Relaxed structures: R-3c Al2O3(01-12) on P-31m SrSb2O6(10-11)

3 cells of Al2O3(01-12) on 2 of SrSb2O6(10-11), with [01-1-1] along [1-210]; the film is strained by +3.4% and −1.2% in the plane and −0.5% along its normal. The learned potential PET-MAD placed the film on the substrate, for up to three pairs of terminations. DFT then relaxed up to 6 Å on each side of the interface, with the rest of the substrate held and the rest of the film rigid, and the same atoms of each slab alone.

The interface (60 Al, 162 O, 24 Sb and 12 Sr atoms), relaxed in r2SCAN+rVV10:
258
Lattice="5.2861 0 0 0 14.0786 0 0 0 50.4" pbc="T T F"
O 4.782 0.345 6.844
O 3.729 3.114 6.807
O 2.139 7.385 6.844
O 1.086 10.154 6.807
Sb 5.244 2.027 7.499
O 0.985 3.767 7.535
Sb 2.601 9.067 7.499
O 3.628 10.806 7.535
Sr 0.146 6.207 7.862
Sr 2.789 13.246 7.862
O 1.722 1.429 8.232
O 4.365 8.469 8.232
Sb 2.661 3.19 8.457
Sb 0.018 10.229 8.457
O 3.3 5.043 8.898
O 0.657 12.082 8.898
O 4.269 2.214 9.19
O 1.625 9.253 9.19
O 0.986 6.155 10.216
O 3.629 13.195 10.216
O 1.959 3.378 10.326
O 4.602 10.417 10.326
Sb 2.644 5.191 10.784
Sb 0.001 12.23 10.784
O 3.63 6.897 11.1
O 0.987 13.937 11.1
Sr 0.02 2.183 11.429
Sr 2.663 9.222 11.429
O 4.29 4.482 11.671
O 1.647 11.521 11.671
Sb 0 6.186 11.958
Sb 2.643 13.225 11.958
O 3.294 0.98 12.398
O 0.651 8.02 12.398
O 1.647 5.215 12.527
O 4.29 12.254 12.527
O 0.996 2.102 13.708
O 3.639 9.142 13.708
O 4.636 6.337 13.838
O 1.992 13.377 13.838
Sb 2.643 1.131 14.277
Sb 0 8.171 14.277
O 3.639 2.835 14.564
O 0.996 9.874 14.564
Sr 2.643 5.147 14.856
Sr 0 12.187 14.856
O 4.29 0.42 15.149
O 1.647 7.459 15.149
Sb 0 2.124 15.436
Sb 2.643 9.163 15.436
O 0.651 3.957 15.875
O 3.294 10.997 15.875
O 1.647 1.153 16.005
O 4.29 8.192 16.005
O 3.639 5.08 17.186
O 0.996 12.119 17.186
O 4.636 2.275 17.315
O 1.992 9.314 17.315
Sb 0 4.108 17.755
Sb 2.643 11.148 17.755
O 0.996 5.812 18.042
O 3.639 12.852 18.042
Sr 2.643 1.085 18.334
Sr 0 8.124 18.334
O 1.647 3.397 18.626
O 4.29 10.437 18.626
Sb 2.643 5.101 18.914
Sb 0 12.14 18.914
O 3.294 6.934 19.353
O 0.651 13.974 19.353
O 4.29 4.13 19.482
O 1.647 11.169 19.482
O 3.639 1.017 20.664
O 0.996 8.057 20.664
O 1.992 5.252 20.793
O 4.636 12.291 20.793
Sb 0 0.046 21.232
Sb 2.643 7.086 21.232
O 0.987 1.74 21.503
O 3.644 8.799 21.555
Sr 5.27 4.085 21.803
Sr 2.659 11.125 21.827
O 4.294 6.402 22.106
O 1.63 13.423 22.145
Sb 2.634 1.039 22.377
Sb 0.013 8.083 22.406
O 3.319 2.842 22.657
O 0.75 9.867 22.839
O 4.275 0.062 22.96
O 1.651 7.094 22.969
O 1.089 3.971 24.018
O 3.782 11.161 24.11
O 2.002 1.353 24.277
O 4.703 8.302 24.33
O 3.931 4.713 24.406
Sb 2.796 3.156 24.53
Sb 0.135 10.107 24.716
O 1.107 11.802 24.693
Sr 0.07 13.988 25.218
Sr 2.815 6.825 25.265
O 4.422 2.388 25.437
Sb 0.092 4.138 25.733
O 1.82 9.627 25.841
Sb 2.736 11.439 25.771
O 2.698 13.39 26.071
O 2.087 4.217 26.213
O 5.101 5.918 26.291
O 4.46 10.452 26.376
O 0.24 3.277 27.619
O 0.33 12.64 27.634
O 2.978 7.181 27.672
O 2.947 2.381 27.81
O 0.352 8.033 27.777
O 2.897 11.705 27.768
Al 2.12 13.371 27.925
Al 4.798 6.486 27.98
Al 2.182 3.974 28.062
Al 2.037 8.668 28.103
Al 4.787 11.052 28.09
Al 4.611 1.783 28.181
O 0.933 0.783 28.546
O 3.636 0.218 28.654
O 3.667 4.951 28.652
O 1.038 5.436 28.683
O 0.992 10.17 28.738
O 3.593 9.612 28.759
Al 2.376 1.656 29.406
Al 5.147 4.113 29.446
Al 2.521 6.384 29.398
Al 5.093 8.699 29.432
Al 5.147 13.392 29.361
Al 2.463 11.041 29.472
O 4.388 2.458 29.849
O 1.652 3.302 29.8
O 4.337 7.07 29.817
O 4.328 11.792 29.798
O 1.692 12.721 29.776
O 1.708 7.981 29.855
O 5.216 0.074 31.085
O 2.555 0.963 31.096
O 5.219 4.772 31.143
O 2.576 5.641 31.118
O 5.202 9.448 31.131
O 2.558 10.353 31.155
Al 4.418 1.694 31.495
Al 1.771 4.033 31.5
Al 4.409 6.388 31.506
Al 1.767 8.711 31.509
Al 4.414 11.076 31.497
Al 1.761 13.414 31.478
O 0.627 2.589 32.202
O 3.265 3.124 32.193
O 0.621 7.281 32.21
O 3.267 7.821 32.205
O 0.622 11.983 32.186
O 3.267 12.525 32.186
Al 2.121 1.691 32.887
Al 4.764 4.031 32.888
Al 2.121 6.384 32.887
Al 4.764 8.724 32.888
Al 2.121 11.077 32.887
Al 4.764 13.416 32.888
O 1.324 0.064 33.247
O 3.966 0.965 33.246
O 1.324 4.756 33.247
O 3.966 5.658 33.246
O 1.324 9.449 33.247
O 3.966 10.35 33.246
O 2.207 2.411 34.587
O 4.847 3.311 34.587
O 2.207 7.104 34.587
O 4.847 8.004 34.587
O 2.207 11.797 34.587
O 4.847 12.696 34.587
Al 4.047 1.684 34.946
Al 1.407 4.037 34.946
Al 4.047 6.377 34.946
Al 1.407 8.73 34.946
Al 4.047 11.07 34.946
Al 1.407 13.423 34.946
O 2.902 0.243 35.643
O 0.261 0.785 35.642
O 2.902 4.936 35.643
O 0.261 5.478 35.642
O 2.902 9.629 35.643
O 0.261 10.171 35.642
Al 1.757 1.684 36.341
Al 4.4 4.037 36.34
Al 1.757 6.377 36.341
Al 4.4 8.73 36.34
Al 1.757 11.07 36.341
Al 4.4 13.423 36.34
O 3.603 2.41 36.701
O 0.958 3.311 36.699
O 3.603 7.103 36.701
O 0.958 8.004 36.699
O 3.603 11.796 36.701
O 0.958 12.697 36.699
O 4.486 0.065 38.04
O 1.84 0.964 38.04
O 4.486 4.758 38.04
O 1.84 5.657 38.04
O 4.486 9.451 38.04
O 1.84 10.35 38.04
Al 3.686 1.691 38.4
Al 1.04 4.031 38.399
Al 3.686 6.384 38.4
Al 1.04 8.724 38.399
Al 3.686 11.077 38.4
Al 1.04 13.417 38.399
O 5.181 2.589 39.096
O 2.54 3.132 39.095
O 5.181 7.282 39.096
O 2.54 7.824 39.095
O 5.181 11.975 39.096
O 2.54 12.517 39.095
Al 1.395 1.693 39.79
Al 4.038 4.028 39.791
Al 1.395 6.386 39.79
Al 4.038 8.721 39.791
Al 1.395 11.079 39.79
Al 4.038 13.414 39.791
O 0.595 0.074 40.179
O 3.238 0.954 40.179
O 0.595 4.767 40.179
O 3.238 5.647 40.179
O 0.595 9.459 40.179
O 3.238 10.34 40.179
O 1.456 2.427 41.449
O 4.098 3.296 41.449
O 1.456 7.12 41.449
O 4.098 7.989 41.449
O 1.456 11.812 41.449
O 4.098 12.681 41.449
Al 3.334 1.661 41.901
Al 0.691 4.061 41.901
Al 3.334 6.354 41.901
Al 0.691 8.754 41.901
Al 3.334 11.047 41.901
Al 0.691 13.447 41.901
O 2.175 0.261 42.666
O 4.819 0.767 42.665
O 2.175 4.954 42.666
O 4.819 5.46 42.665
O 2.175 9.646 42.666
O 4.819 10.152 42.665
Al 1.093 1.823 43.17
Al 3.735 3.899 43.17
Al 1.093 6.516 43.17
Al 3.735 8.592 43.17
Al 1.093 11.209 43.17
Al 3.735 13.285 43.17
O 2.786 2.457 43.577
O 0.143 3.267 43.576
O 2.786 7.15 43.577
O 0.143 7.959 43.576
O 2.786 11.843 43.577
O 0.143 12.652 43.576

The strained slab of R-3c Al2O3(01-12) alone (60 Al and 90 O atoms), relaxed in r2SCAN+rVV10:
150
Lattice="5.2861 0 0 0 14.0786 0 0 0 30.24" pbc="T T F"
O 3.015 2.477 7.193
O 0.372 3.286 7.193
O 3.015 7.17 7.193
O 0.372 7.979 7.193
O 3.015 11.863 7.193
O 0.372 12.672 7.193
Al 4.71 1.843 7.597
Al 2.067 3.921 7.597
Al 4.711 6.536 7.597
Al 2.068 8.613 7.597
Al 4.711 11.229 7.597
Al 2.068 13.306 7.597
O 3.627 0.282 8.107
O 0.983 0.788 8.107
O 3.627 4.975 8.106
O 0.984 5.481 8.107
O 3.627 9.668 8.107
O 0.984 10.174 8.106
Al 2.47 1.683 8.864
Al 5.113 4.08 8.864
Al 2.471 6.376 8.864
Al 5.114 8.773 8.864
Al 2.47 11.069 8.864
Al 5.114 13.466 8.865
O 4.351 2.445 9.318
O 1.708 3.318 9.318
O 4.352 7.138 9.318
O 1.708 8.011 9.318
O 4.351 11.831 9.318
O 1.709 12.704 9.318
O 5.207 0.094 10.583
O 2.564 0.977 10.582
O 5.207 4.786 10.583
O 2.564 5.67 10.583
O 5.208 9.479 10.583
O 2.564 10.363 10.582
Al 4.41 1.714 10.979
Al 1.767 4.049 10.979
Al 4.41 6.407 10.978
Al 1.767 8.742 10.979
Al 4.41 11.1 10.978
Al 1.767 13.435 10.979
O 0.62 2.613 11.68
O 3.263 3.151 11.679
O 0.62 7.306 11.68
O 3.263 7.844 11.679
O 0.62 11.998 11.68
O 3.263 12.537 11.679
Al 2.118 1.712 12.358
Al 4.76 4.052 12.36
Al 2.118 6.405 12.358
Al 4.76 8.745 12.36
Al 2.118 11.098 12.358
Al 4.76 13.437 12.36
O 1.32 0.085 12.719
O 3.962 0.986 12.718
O 1.32 4.777 12.719
O 3.962 5.679 12.718
O 1.32 9.47 12.719
O 3.962 10.371 12.718
O 2.204 2.432 14.058
O 4.844 3.332 14.058
O 2.204 7.125 14.058
O 4.844 8.025 14.058
O 2.204 11.818 14.058
O 4.844 12.717 14.058
Al 4.044 1.705 14.417
Al 1.403 4.058 14.418
Al 4.044 6.398 14.417
Al 1.403 8.751 14.418
Al 4.044 11.091 14.417
Al 1.403 13.444 14.418
O 2.899 0.264 15.114
O 0.257 0.806 15.114
O 2.899 4.957 15.114
O 0.257 5.499 15.114
O 2.899 9.65 15.114
O 0.257 10.192 15.114
Al 1.753 1.705 15.813
Al 4.396 4.058 15.812
Al 1.753 6.398 15.813
Al 4.396 8.751 15.812
Al 1.753 11.091 15.813
Al 4.396 13.444 15.812
O 3.599 2.431 16.172
O 0.955 3.332 16.171
O 3.599 7.124 16.172
O 0.955 8.025 16.171
O 3.599 11.817 16.172
O 0.955 12.718 16.171
O 4.482 0.086 17.511
O 1.836 0.985 17.511
O 4.482 4.779 17.511
O 1.836 5.678 17.511
O 4.482 9.472 17.511
O 1.836 10.371 17.511
Al 3.682 1.712 17.871
Al 1.037 4.052 17.87
Al 3.682 6.405 17.871
Al 1.037 8.745 17.87
Al 3.682 11.098 17.871
Al 1.037 13.438 17.87
O 5.178 2.61 18.568
O 2.536 3.153 18.567
O 5.178 7.303 18.568
O 2.536 7.845 18.567
O 5.178 11.996 18.568
O 2.536 12.538 18.567
Al 1.391 1.714 19.262
Al 4.034 4.049 19.262
Al 1.391 6.407 19.262
Al 4.034 8.742 19.262
Al 1.391 11.1 19.262
Al 4.034 13.435 19.262
O 3.235 0.975 19.65
O 3.235 5.668 19.65
O 3.235 10.361 19.65
O 0.592 0.095 19.651
O 0.592 4.788 19.651
O 0.592 9.48 19.651
O 1.453 2.448 20.92
O 4.094 3.317 20.92
O 1.453 7.141 20.92
O 4.094 8.01 20.92
O 1.453 11.834 20.92
O 4.094 12.702 20.92
Al 3.331 1.682 21.372
Al 0.688 4.082 21.373
Al 3.331 6.375 21.372
Al 0.688 8.775 21.373
Al 3.331 11.068 21.372
Al 0.688 13.468 21.373
O 2.172 0.282 22.138
O 4.815 0.788 22.136
O 2.172 4.974 22.138
O 4.815 5.481 22.136
O 2.172 9.667 22.138
O 4.815 10.173 22.136
Al 1.089 1.845 22.641
Al 3.731 3.92 22.642
Al 1.089 6.537 22.641
Al 3.731 8.613 22.642
Al 1.089 11.23 22.641
Al 3.731 13.306 22.642
O 2.782 2.478 23.048
O 0.14 3.287 23.048
O 2.782 7.171 23.048
O 0.14 7.98 23.048
O 2.782 11.864 23.048
O 0.14 12.673 23.048
